Relaxed structures: P-6c2 BaTiSi3O9(0001) on Fd-3m Ge(111)

2 cells of BaTiSi3O9(0001) on 6 of Ge(111), with [1-210] along [1-21]; the film is strained by +4.5% and +4.5% in the plane and −3.3% along its normal. The learned potential PET-MAD placed the film on the substrate, for up to three pairs of terminations. DFT then relaxed up to 6 Å on each side of the interface, with the rest of the substrate held and the rest of the film rigid, and the same atoms of each slab alone.

The interface (8 Ba, 84 Ge, 6 H, 72 O, 24 Si and 8 Ti atoms), relaxed in r2SCAN+rVV10:
202
Lattice="0 6.9296 0 -12.0024 0 0 0 0 56" pbc="T T F"
H -9.992 1.156 6.813
H -5.991 1.156 6.813
H -1.99 1.156 6.813
H -11.992 4.621 6.813
H -7.991 4.621 6.813
H -3.99 4.621 6.813
Ge -9.993 1.157 8.354
Ge -5.992 1.157 8.354
Ge -1.992 1.157 8.354
Ge -11.994 4.622 8.354
Ge -7.993 4.622 8.354
Ge -3.992 4.622 8.354
Ge -11.994 2.312 9.134
Ge -7.994 2.312 9.134
Ge -3.993 2.312 9.134
Ge -9.994 5.776 9.134
Ge -5.993 5.776 9.134
Ge -1.992 5.776 9.134
Ge -11.995 2.311 11.579
Ge -7.994 2.311 11.579
Ge -3.993 2.311 11.579
Ge -9.994 5.775 11.579
Ge -5.994 5.775 11.579
Ge -1.993 5.775 11.579
Ge -11.995 0.001 12.401
Ge -7.995 0.001 12.401
Ge -3.994 0.001 12.401
Ge -9.995 3.465 12.401
Ge -5.994 3.465 12.401
Ge -1.994 3.465 12.401
Ge -8.002 0 14.85
Ge -4.001 0 14.85
Ge 0 0 14.85
Ge -10.002 3.465 14.85
Ge -6.001 3.465 14.85
Ge -2 3.465 14.85
Ge -10.002 1.155 15.666
Ge -6.001 1.155 15.666
Ge -2 1.155 15.666
Ge -8.002 4.62 15.666
Ge -4.001 4.62 15.666
Ge 0 4.62 15.666
Ge -10.002 1.155 18.116
Ge -6.001 1.155 18.116
Ge -2 1.155 18.116
Ge -8.002 4.62 18.116
Ge -4.001 4.62 18.116
Ge 0 4.62 18.116
Ge -8.002 2.31 18.933
Ge -4.001 2.31 18.933
Ge 0 2.31 18.933
Ge -10.002 5.775 18.933
Ge -6.001 5.775 18.933
Ge -2 5.775 18.933
Ge -8.002 2.31 21.383
Ge -4.001 2.31 21.383
Ge 0 2.31 21.383
Ge -10.002 5.775 21.383
Ge -6.001 5.775 21.383
Ge -2 5.775 21.383
Ge -8.002 0 22.2
Ge -4.001 0 22.2
Ge 0 0 22.2
Ge -10.002 3.465 22.2
Ge -6.001 3.465 22.2
Ge -2 3.465 22.2
Ge -7.99 0.048 24.642
Ge -10.052 3.447 24.637
Ge -6 3.462 24.638
Ge -1.969 3.497 24.648
Ge -4 0.008 24.665
Ge -0.007 6.893 24.669
Ge -8.044 4.634 25.294
Ge -1.991 1.188 25.422
Ge -10.025 1.131 25.468
Ge -5.979 1.171 25.537
Ge -3.992 4.6 25.456
Ge -11.986 4.595 25.616
Ge -8.041 4.632 27.672
Ge -1.966 1.201 27.847
Ge -10.041 1.062 27.914
Ge -3.957 4.517 27.904
Ge -5.937 1.179 28.034
Ge -11.909 4.54 28.158
Ge -8.051 2.355 28.503
Ge -6.027 5.689 28.465
Ge -1.986 5.812 28.552
Ge -0.002 2.15 28.936
Ge -3.894 2.26 28.922
Ge -9.849 5.725 28.882
O -8.274 2.871 30.211
O -6.485 5.423 30.18
O -2.168 6.315 30.275
Si -11.753 1.534 31.31
Si -3.759 2.796 31.311
Si -9.701 6.268 31.254
O -11.232 6.904 31.443
O -8.659 0.588 31.487
O -2.662 4.013 31.48
Si -5.756 5.016 31.54
Si -8.858 2.225 31.553
O -5.251 3.452 31.603
Si -2.826 5.654 31.579
O -10.472 2.49 31.735
O -4.423 5.95 31.709
O -3.572 1.641 32.408
O -0.885 1.887 32.384
O -9.517 5.136 32.377
O -6.741 5.423 32.727
O -8.013 2.795 32.782
O -2.003 6.189 32.838
Ba -0.053 4.41 33.523
Ba -6.092 1.05 33.597
Ti -2.136 1.045 33.671
Ti -8.132 4.53 33.708
O -3.59 0.294 34.733
O -0.681 0.347 34.707
O -2.188 2.74 34.693
O -9.613 3.757 34.732
O -8.202 6.206 34.709
O -6.72 3.726 34.757
Si -11.838 0.627 36.041
O -8.676 1.53 36.041
O -11.243 2.174 36.039
Si -9.71 2.822 36.042
O -4.509 3.085 36.041
Si -2.874 3.341 36.043
Si -5.837 4.092 36.041
O -2.674 4.994 36.041
O -5.241 5.639 36.039
Si -3.708 6.287 36.042
O -10.51 6.549 36.041
Si -8.875 6.805 36.043
O -3.591 0.294 37.352
O -0.702 0.262 37.354
O -2.121 2.771 37.352
O -6.703 3.726 37.354
O -9.592 3.758 37.352
O -8.122 6.236 37.352
Ba -6.135 1.111 38.405
Ti -2.138 1.109 38.407
Ti -8.139 4.574 38.407
Ba -0.134 4.576 38.405
O -3.588 1.927 39.462
O -0.711 1.955 39.464
O -8.12 2.908 39.46
O -9.589 5.392 39.462
O -6.713 5.419 39.464
O -2.119 6.373 39.46
O -11.239 0.048 40.77
O -8.661 0.685 40.772
Si -11.84 1.591 40.772
Si -8.87 2.337 40.77
O -10.508 2.588 40.768
Si -3.703 2.864 40.77
O -5.238 3.512 40.77
O -2.66 4.15 40.772
Si -5.839 5.055 40.772
Si -2.869 5.802 40.77
O -4.507 6.053 40.768
Si -9.704 6.329 40.77
O -3.588 1.928 42.08
O -0.706 1.957 42.082
O -8.121 2.911 42.079
O -9.589 5.393 42.08
O -6.707 5.421 42.082
O -2.12 6.376 42.079
Ba -6.136 1.106 43.141
Ti -2.139 1.109 43.135
Ti -8.14 4.574 43.135
Ba -0.135 4.571 43.141
O -3.626 0.39 44.142
O -2.026 2.762 44.167
O -9.657 3.771 44.204
O -0.792 0.262 44.301
O -6.792 3.704 44.252
O -8.122 6.155 44.273
O -2.654 5.03 45.22
O -4.49 3.089 45.3
O -5.209 5.656 45.325
O -8.712 1.516 45.351
Si -2.872 3.407 45.36
Si -5.768 4.125 45.416
Si -3.667 6.319 45.409
O -11.29 2.151 45.549
Si -9.758 2.77 45.455
O -10.552 6.536 45.477
Si -8.927 6.819 45.502
Si -11.898 0.592 45.607
O -3.494 0.166 46.779
O -2.27 2.989 46.788
O -9.555 3.584 46.853
O -6.417 3.83 46.882
O -8.284 6.345 46.912
O -0.639 0.233 46.988
Ti -8.058 4.569 47.526
Ba -0.117 4.389 47.656
Ba -5.364 1.336 47.94
Ti -1.927 1.505 47.981
O -0.693 2.397 48.818
O -3.299 1.444 49.082
O -8.031 4.523 49.162

The strained slab of P-6c2 BaTiSi3O9(0001) alone (8 Ba, 72 O, 24 Si and 8 Ti atoms), relaxed in r2SCAN+rVV10:
112
Lattice="0 6.9296 0 -12.0024 0 0 0 0 33.6" pbc="T T F"
O -2.83 0.407 7.107
O -8.264 2.242 7.268
O -7.937 6.062 7.913
O -5.819 4.304 8.049
Si -3.521 6.673 8.296
O -10.713 0.121 8.431
O -5.218 6.821 8.449
O -3.329 4.973 8.539
Si -6.451 5.743 8.539
Si -8.649 2.412 8.728
Si -4.438 3.862 8.734
Si -9.141 6.541 8.921
Si -11.306 1.495 8.989
O -10.357 2.766 8.954
O -2.804 0.198 9.75
O -8.64 0.974 9.657
O -4.307 2.656 9.681
O -0.577 1.772 9.839
O -7.853 3.292 9.83
O -9.531 5.391 9.967
O -6.713 5.677 10.143
Ba -11.778 4.424 10.853
Ba -6.151 1.27 10.958
Ti -2.125 1.082 11.129
Ti -8.026 4.635 11.091
O -0.681 0.254 12.076
O -2.193 2.775 12.057
O -9.571 3.702 12.088
O -6.689 3.737 12.133
O -3.526 0.324 12.168
O -8.144 6.228 12.158
Si -11.837 0.627 13.437
O -8.675 1.53 13.437
O -11.242 2.175 13.435
Si -9.709 2.823 13.438
O -4.508 3.085 13.436
Si -2.873 3.341 13.438
Si -5.836 4.092 13.437
O -2.674 4.995 13.437
O -5.241 5.639 13.435
Si -3.708 6.288 13.438
O -10.509 6.55 13.436
Si -8.874 6.806 13.438
O -3.59 0.294 14.748
O -0.701 0.262 14.749
O -2.12 2.771 14.747
O -6.702 3.727 14.749
O -9.591 3.759 14.748
O -8.121 6.236 14.747
Ba -6.135 1.111 15.801
Ti -2.137 1.109 15.803
Ti -8.139 4.574 15.803
Ba -0.133 4.576 15.801
O -3.587 1.928 16.857
O -0.711 1.955 16.859
O -8.12 2.908 16.855
O -9.588 5.393 16.857
O -6.712 5.42 16.859
O -2.119 6.373 16.855
O -11.239 0.048 18.165
O -8.66 0.686 18.168
Si -11.839 1.591 18.167
Si -8.87 2.337 18.166
O -10.507 2.589 18.164
Si -3.702 2.864 18.166
O -5.237 3.513 18.165
O -2.659 4.151 18.168
Si -5.838 5.056 18.167
Si -2.868 5.802 18.166
O -4.506 6.054 18.164
Si -9.703 6.329 18.166
O -3.587 1.929 19.476
O -0.705 1.957 19.478
O -8.12 2.911 19.475
O -9.588 5.394 19.476
O -6.706 5.422 19.478
O -2.119 6.376 19.475
Ba -6.135 1.106 20.536
Ti -2.138 1.109 20.53
Ti -8.14 4.574 20.53
Ba -0.134 4.571 20.536
O -3.625 0.39 21.537
O -2.026 2.763 21.562
O -6.791 3.704 21.647
O -9.657 3.772 21.599
O -0.791 0.262 21.697
O -8.121 6.156 21.668
O -2.653 5.031 22.616
O -8.711 1.516 22.747
O -4.489 3.09 22.696
O -5.208 5.657 22.721
Si -2.871 3.408 22.756
Si -5.767 4.125 22.811
Si -3.666 6.319 22.804
O -11.289 2.152 22.945
Si -9.757 2.771 22.851
O -10.551 6.536 22.872
Si -8.927 6.82 22.898
Si -11.897 0.592 23.003
O -3.493 0.166 24.174
O -2.269 2.989 24.184
O -9.554 3.584 24.249
O -6.417 3.83 24.277
O -8.283 6.345 24.307
O -0.638 0.234 24.383
Ti -8.058 4.57 24.922
Ba -0.116 4.389 25.051
Ba -5.363 1.336 25.335
Ti -1.927 1.506 25.377
O -0.692 2.398 26.213
O -3.298 1.444 26.477
O -8.03 4.523 26.557

The interface (8 Ba, 84 Ge, 6 H, 72 O, 24 Si and 8 Ti atoms), relaxed in r2SCAN+rVV10:
202
Lattice="0 6.9296 0 -12.0024 0 0 0 0 56" pbc="T T F"
H -9.992 1.156 6.68
H -5.991 1.156 6.68
H -1.99 1.156 6.68
H -11.992 4.621 6.68
H -7.991 4.621 6.68
H -3.99 4.621 6.68
Ge -9.993 1.157 8.221
Ge -5.992 1.157 8.221
Ge -1.992 1.157 8.221
Ge -11.994 4.622 8.221
Ge -7.993 4.622 8.221
Ge -3.992 4.622 8.221
Ge -11.994 2.312 9.001
Ge -7.994 2.312 9.001
Ge -3.993 2.312 9.001
Ge -9.994 5.776 9.001
Ge -5.993 5.776 9.001
Ge -1.992 5.776 9.001
Ge -11.995 2.311 11.446
Ge -7.994 2.311 11.446
Ge -3.993 2.311 11.446
Ge -9.994 5.775 11.446
Ge -5.994 5.775 11.446
Ge -1.993 5.775 11.446
Ge -11.995 0.001 12.268
Ge -7.995 0.001 12.268
Ge -3.994 0.001 12.268
Ge -9.995 3.465 12.268
Ge -5.994 3.465 12.268
Ge -1.994 3.465 12.268
Ge -8.002 0 14.717
Ge -4.001 0 14.717
Ge 0 0 14.717
Ge -10.002 3.465 14.717
Ge -6.001 3.465 14.717
Ge -2 3.465 14.717
Ge -10.002 1.155 15.533
Ge -6.001 1.155 15.533
Ge -2 1.155 15.533
Ge -8.002 4.62 15.533
Ge -4.001 4.62 15.533
Ge 0 4.62 15.533
Ge -10.002 1.155 17.983
Ge -6.001 1.155 17.983
Ge -2 1.155 17.983
Ge -8.002 4.62 17.983
Ge -4.001 4.62 17.983
Ge 0 4.62 17.983
Ge -8.002 2.31 18.8
Ge -4.001 2.31 18.8
Ge 0 2.31 18.8
Ge -10.002 5.775 18.8
Ge -6.001 5.775 18.8
Ge -2 5.775 18.8
Ge -8.002 2.31 21.25
Ge -4.001 2.31 21.25
Ge 0 2.31 21.25
Ge -10.002 5.775 21.25
Ge -6.001 5.775 21.25
Ge -2 5.775 21.25
Ge -8.002 0 22.067
Ge -4.001 0 22.067
Ge 0 0 22.067
Ge -10.002 3.465 22.067
Ge -6.001 3.465 22.067
Ge -2 3.465 22.067
Ge -11.961 0.011 24.508
Ge -8.013 0.037 24.524
Ge -10.018 3.457 24.524
Ge -5.961 3.458 24.516
Ge -2.039 3.505 24.526
Ge -4.059 6.905 24.514
Ge -2.017 1.134 25.136
Ge -7.982 4.617 25.192
Ge -0.017 4.631 25.337
Ge -6.024 1.163 25.411
Ge -9.993 1.172 25.451
Ge -4.022 4.636 25.471
Ge -2.041 1.031 27.508
Ge -7.901 4.589 27.577
Ge -0.137 4.722 27.802
Ge -6.114 1.147 27.907
Ge -9.928 1.253 27.984
Ge -4.058 4.745 27.996
Ge -3.932 2.28 28.397
Ge -0.151 2.286 28.372
Ge -9.913 5.715 28.358
Ge -7.982 2.528 28.915
Ge -6.194 5.727 28.915
Ge -2.051 5.935 28.92
O -0.689 2.195 30.144
O -9.55 5.274 30.145
O -3.523 1.876 30.17
Ti -2.019 1.381 31.14
Ti -8.182 4.667 31.177
Ba -11.974 4.571 31.295
Ba -5.787 1.225 31.358
O -0.559 0.292 32.111
O -6.542 3.862 32.072
O -3.358 0.265 32.197
O -9.394 3.64 32.188
O -8.017 6.281 32.186
O -2.024 2.887 32.29
Si -11.745 0.631 33.446
Si -5.75 4.182 33.441
O -11.119 2.169 33.502
O -4.428 3.151 33.516
O -5.122 5.713 33.503
Si -3.567 6.334 33.527
O -10.404 6.554 33.496
Si -8.772 6.812 33.519
O -8.539 1.52 33.596
Si -9.584 2.786 33.551
Si -2.798 3.409 33.602
O -2.559 5.039 33.657
O -6.652 3.783 34.727
O -0.628 0.295 34.76
O -3.508 0.364 34.825
O -9.507 3.776 34.814
O -8.021 6.221 34.811
O -2.033 2.804 34.877
Ba -6.022 1.117 35.868
Ti -2.025 1.115 35.87
Ti -8.026 4.58 35.87
Ba -0.02 4.582 35.868
O -3.474 1.934 36.924
O -0.598 1.961 36.926
O -8.007 2.914 36.922
O -9.475 5.399 36.924
O -6.599 5.426 36.926
O -2.006 6.379 36.922
O -11.126 0.054 38.233
O -8.547 0.692 38.235
Si -11.727 1.597 38.234
Si -8.757 2.344 38.233
O -10.394 2.595 38.231
Si -3.589 2.87 38.233
O -5.125 3.519 38.233
O -2.546 4.157 38.235
Si -5.725 5.062 38.234
Si -2.756 5.808 38.233
O -4.393 6.06 38.231
Si -9.59 6.335 38.233
O -3.474 1.935 39.543
O -0.592 1.963 39.545
O -8.008 2.918 39.542
O -9.476 5.4 39.543
O -6.593 5.428 39.545
O -2.006 6.382 39.542
Ba -6.022 1.112 40.604
Ti -2.025 1.115 40.598
Ti -8.027 4.58 40.598
Ba -0.021 4.577 40.604
O -3.476 0.302 41.653
O -0.591 0.264 41.652
O -2.007 2.775 41.655
O -6.592 3.729 41.652
O -9.477 3.767 41.653
O -8.008 6.24 41.655
Si -11.724 0.633 42.961
O -8.562 1.536 42.962
O -11.129 2.181 42.959
Si -9.596 2.829 42.962
O -4.395 3.091 42.961
Si -2.76 3.347 42.963
Si -5.723 4.098 42.961
O -2.561 5.001 42.962
O -5.128 5.645 42.959
Si -3.595 6.294 42.962
O -10.396 6.556 42.961
Si -8.761 6.812 42.963
O -3.45 0.332 44.248
O -6.584 3.691 44.237
O -8.029 6.237 44.243
O -0.596 0.322 44.322
O -2.049 2.784 44.331
O -9.468 3.707 44.307
Ti -2.065 1.054 45.317
Ba -6.08 1.169 45.284
Ti -7.917 4.592 45.271
Ba -11.693 4.306 45.569
O -6.503 5.611 46.146
O -3.802 2.305 46.516
O -7.716 3.232 46.503
O -9.346 5.354 46.452
O -2.496 6.804 46.598
O -0.412 1.642 46.663
O -8.289 0.893 46.946
Si -11.095 1.363 47.437
O -10.153 2.646 47.408
Si -4.04 3.535 47.428
Si -8.847 6.418 47.54
Si -8.441 2.407 47.697
Si -6.147 5.476 47.714
O -2.944 4.622 47.772
O -10.434 0.038 48.046
O -5.491 3.954 47.959
Si -3.185 6.325 48.045
O -4.873 6.466 47.955
O -7.6 5.814 48.441
O -8.093 2.514 49.175
O -2.5 0.001 49.272

The strained slab of P-6c2 BaTiSi3O9(0001) alone (8 Ba, 72 O, 24 Si and 8 Ti atoms), relaxed in r2SCAN+rVV10:
112
Lattice="0 6.9296 0 -12.0024 0 0 0 0 33.6" pbc="T T F"
O -7.987 4.547 7.085
O -3.158 1.477 7.16
O -0.542 2.387 7.453
Ba -5.243 1.394 8.251
Ti -1.805 1.527 8.273
Ba -11.985 4.427 8.538
Ti -7.971 4.584 8.719
O -0.535 0.247 9.288
O -8.187 6.358 9.349
O -2.148 3.029 9.449
O -9.469 3.605 9.405
O -6.321 3.838 9.351
O -3.396 0.22 9.478
Si -11.791 0.606 10.662
O -11.195 2.166 10.726
Si -9.663 2.789 10.799
Si -5.668 4.14 10.813
Si -3.576 6.349 10.831
O -10.447 6.551 10.794
Si -8.822 6.838 10.759
O -8.615 1.535 10.902
O -4.382 3.111 10.922
Si -2.763 3.435 10.873
O -5.113 5.675 10.9
O -2.56 5.06 11.021
O -0.691 0.278 11.964
O -6.686 3.727 11.988
O -9.552 3.792 12.05
O -8.018 6.182 11.993
O -3.533 0.403 12.112
O -1.939 2.783 12.079
Ba -6.036 1.128 13.108
Ti -2.038 1.126 13.11
Ti -8.04 4.591 13.11
Ba -0.034 4.593 13.108
O -3.488 1.944 14.164
O -0.612 1.972 14.167
O -8.021 2.925 14.162
O -9.489 5.409 14.164
O -6.613 5.436 14.167
O -2.019 6.39 14.162
O -11.14 0.065 15.473
O -8.561 0.702 15.475
Si -11.741 1.608 15.475
Si -8.771 2.354 15.473
O -10.408 2.605 15.471
Si -3.603 2.881 15.473
O -5.138 3.529 15.473
O -2.56 4.167 15.475
Si -5.739 5.072 15.475
Si -2.769 5.819 15.473
O -4.407 6.07 15.471
Si -9.604 6.346 15.473
O -3.488 1.945 16.783
O -0.606 1.974 16.785
O -8.021 2.928 16.782
O -9.489 5.41 16.783
O -6.607 5.439 16.785
O -2.02 6.393 16.782
Ba -6.036 1.123 17.844
Ti -2.039 1.126 17.838
Ti -8.04 4.59 17.838
Ba -0.035 4.588 17.844
O -3.49 0.312 18.893
O -0.604 0.275 18.892
O -2.021 2.785 18.895
O -6.606 3.74 18.892
O -9.491 3.777 18.893
O -8.022 6.25 18.895
Si -11.738 0.644 20.201
O -8.576 1.547 20.201
O -11.143 2.191 20.199
Si -9.61 2.839 20.202
O -4.409 3.102 20.201
Si -2.774 3.357 20.203
Si -5.737 4.109 20.201
O -2.574 5.011 20.201
O -5.142 5.656 20.199
Si -3.609 6.304 20.202
O -10.41 6.566 20.201
Si -8.775 6.822 20.203
O -3.464 0.342 21.488
O -9.482 3.717 21.547
O -6.598 3.702 21.477
O -8.043 6.248 21.483
O -0.61 0.332 21.562
O -2.063 2.794 21.571
Ba -6.094 1.179 22.524
Ti -7.931 4.603 22.511
Ti -2.079 1.064 22.558
Ba -11.707 4.316 22.809
O -6.517 5.621 23.386
O -7.73 3.242 23.743
O -9.36 5.365 23.692
O -3.816 2.316 23.756
O -2.51 6.814 23.838
O -0.426 1.653 23.903
O -8.303 0.903 24.186
O -10.167 2.656 24.648
Si -11.109 1.374 24.677
Si -4.054 3.546 24.669
Si -8.861 6.428 24.78
Si -8.455 2.417 24.937
O -2.958 4.632 25.012
Si -6.161 5.487 24.954
O -5.505 3.964 25.199
O -4.887 6.476 25.195
O -10.448 0.048 25.286
Si -3.199 6.335 25.285
O -7.614 5.825 25.68
O -8.107 2.525 26.416
O -2.514 0.011 26.512
